Relaxed surfaces of La2WN3 (Immm)

Miller indices refer to the conventional cell with roughly a = 3.6 Å, b = 4.0 Å, c = 13.1 Å. A slab's termination, or an adsorbate's site, needn't be the most stable one. Unless it was free, the lattice is the bulk crystal's, which may come from another functional.

A (001) slab (4 La, 6 N and 2 W atoms), relaxed in RPBE:
12
Lattice="3.675 0 0 0 4.0442 0 0 0 26.2804" pbc="T T F"
N 0 0 7.852
La 1.837 2.022 7.984
W 0 0 9.842
N 0 2.022 9.844
La 1.837 2.022 11.79
N 0 0 11.894
N 1.837 2.022 14.386
La 0 0 14.491
N 1.837 0 16.437
W 1.837 2.022 16.438
La 0 0 18.296
N 1.837 2.022 18.428

A (001) slab with C added as an adsorbate (1 C, 8 La, 12 N and 4 W atoms), relaxed in RPBE with the first 16 atoms held:
25
Lattice="3.675 4.0442 0 -3.675 4.0442 0 0 0 26.2804" pbc="T T F"
N 0 0 6.602
N 0 4.044 6.602
La -1.837 2.022 6.734
La 1.837 2.022 6.734
W 0 0 8.592
N 0 2.022 8.594
W 0 4.044 8.592
N 0 6.066 8.594
La -1.837 2.022 10.54
La 1.837 2.022 10.54
N 0 0 10.644
N 0 4.044 10.644
N -1.837 2.022 13.136
N 1.837 2.022 13.136
La 0 0 13.241
La 0 4.044 13.241
W -1.39 6.066 15.216
W 1.39 6.066 15.216
N -1.837 4.044 15.27
N 1.837 4.044 15.27
La 0 0.227 17.16
La 0 3.818 17.16
N -1.216 6.066 17.327
N 1.216 6.066 17.327
C 0 6.066 18.175

A (001) slab with C added as an adsorbate (1 C, 8 La, 12 N and 4 W atoms), relaxed in RPBE with the first 16 atoms held:
25
Lattice="3.675 4.0442 0 -3.675 4.0442 0 0 0 26.2804" pbc="T T F"
N 0 0 6.602
N 0 4.044 6.602
La -1.837 2.022 6.734
La 1.837 2.022 6.734
W 0 0 8.592
N 0 2.022 8.594
W 0 4.044 8.592
N 0 6.066 8.594
La -1.837 2.022 10.54
La 1.837 2.022 10.54
N 0 0 10.644
N 0 4.044 10.644
N -1.837 2.022 13.136
N 1.837 2.022 13.136
La 0 0 13.241
La 0 4.044 13.241
W -1.835 6.044 15.148
W -1.838 2.031 15.221
N -1.837 4.05 15.182
N 1.838 4.034 15.279
N -1.834 2.149 17.175
La 0.004 4.033 17.157
N -1.834 6.054 17.209
La -0.002 8.082 17.155
C 1.842 2.381 18.419

A (001) slab (8 La, 12 N and 4 W atoms), relaxed in RPBE with the first 16 atoms held:
24
Lattice="3.675 4.0442 0 -3.675 4.0442 0 0 0 26.2804" pbc="T T F"
N 0 0 6.602
N 0 4.044 6.602
La -1.837 2.022 6.734
La 1.837 2.022 6.734
W 0 0 8.592
N 0 2.022 8.594
W 0 4.044 8.592
N 0 6.066 8.594
La -1.837 2.022 10.54
La 1.837 2.022 10.54
N 0 0 10.644
N 0 4.044 10.644
N -1.837 2.022 13.136
N 1.837 2.022 13.136
La 0 0 13.241
La 0 4.044 13.241
N -1.838 4.044 15.181
N 1.837 4.044 15.181
W -1.767 6.066 15.185
W 1.767 6.066 15.185
La 0 0.123 17.055
La 0 3.921 17.055
N -1.696 2.022 17.17
N 1.696 2.021 17.169

A (001) slab with O added as an adsorbate (8 La, 12 N, 1 O and 4 W atoms), relaxed in RPBE with the first 16 atoms held:
25
Lattice="3.675 4.0442 0 -3.675 4.0442 0 0 0 26.2804" pbc="T T F"
N 0 0 6.602
N 0 4.044 6.602
La -1.837 2.022 6.734
La 1.837 2.022 6.734
W 0 0 8.592
N 0 2.022 8.594
W 0 4.044 8.592
N 0 6.066 8.594
La -1.837 2.022 10.54
La 1.837 2.022 10.54
N 0 0 10.644
N 0 4.044 10.644
N -1.837 2.022 13.136
N 1.837 2.022 13.136
La 0 0 13.241
La 0 4.044 13.241
W -1.837 6.037 15.086
N -1.837 4.059 15.185
W 1.837 6.049 15.2
N 1.837 4.006 15.251
N -1.837 2.094 17.148
La 0.012 3.962 17.119
La -0.012 8.006 17.119
N -1.837 5.865 17.237
O 1.837 2.865 18.274

A (001) slab with O added as an adsorbate (8 La, 12 N, 1 O and 4 W atoms), relaxed in RPBE with the first 16 atoms held:
25
Lattice="3.675 4.0442 0 -3.675 4.0442 0 0 0 26.2804" pbc="T T F"
N 0 0 6.602
N 0 4.044 6.602
La -1.837 2.022 6.734
La 1.837 2.022 6.734
W 0 0 8.592
N 0 2.022 8.594
W 0 4.044 8.592
N 0 6.066 8.594
La -1.837 2.022 10.54
La 1.837 2.022 10.54
N 0 0 10.644
N 0 4.044 10.644
N -1.837 2.022 13.136
N 1.837 2.022 13.136
La 0 0 13.241
La 0 4.044 13.241
W 1.778 6.066 15.105
N -1.859 4.039 15.178
N 1.816 4.05 15.178
W -1.804 6.066 15.203
La -0.098 3.965 17.111
La 3.576 4.124 17.111
N -1.688 6.066 17.146
N 1.793 6.066 17.224
O -0.982 2.022 18.37

A (001) slab with O added as an adsorbate (8 La, 12 N, 1 O and 4 W atoms), relaxed in RPBE with the first 16 atoms held:
25
Lattice="3.675 4.0442 0 -3.675 4.0442 0 0 0 26.2804" pbc="T T F"
N 0 0 6.602
N 0 4.044 6.602
La -1.837 2.022 6.734
La 1.837 2.022 6.734
W 0 0 8.592
N 0 2.022 8.594
W 0 4.044 8.592
N 0 6.066 8.594
La -1.837 2.022 10.54
La 1.837 2.022 10.54
N 0 0 10.644
N 0 4.044 10.644
N -1.837 2.022 13.136
N 1.837 2.022 13.136
La 0 0 13.241
La 0 4.044 13.241
W 1.837 2.022 15.122
W -1.837 2.022 15.167
N -1.837 4.035 15.175
N 1.837 4.053 15.175
La 0 0 17.053
N 1.837 2.022 17.082
La 0 4.044 17.053
N -1.837 2.022 17.154
O 1.837 2.022 18.453

A (001) slab (8 La, 12 N and 4 W atoms), relaxed in RPBE with the first 16 atoms held:
24
Lattice="3.675 4.0442 0 -3.675 4.0442 0 0 0 26.2804" pbc="T T F"
N 0 0 6.602
N 0 4.044 6.602
La -1.837 2.022 6.734
La 1.837 2.022 6.734
W 0 0 8.592
N 0 2.022 8.594
W 0 4.044 8.592
N 0 6.066 8.594
La -1.837 2.022 10.54
La 1.837 2.022 10.54
N 0 0 10.644
N 0 4.044 10.644
N -1.837 2.022 13.136
N 1.837 2.022 13.136
La 0 0 13.241
La 0 4.044 13.241
W -1.837 2.023 15.188
W 1.837 2.024 15.188
N -1.837 4.046 15.183
N 1.837 4.045 15.186
La 0 0.003 17.043
La 0 4.047 17.043
N -1.837 2.03 17.176
N 1.837 2.023 17.179
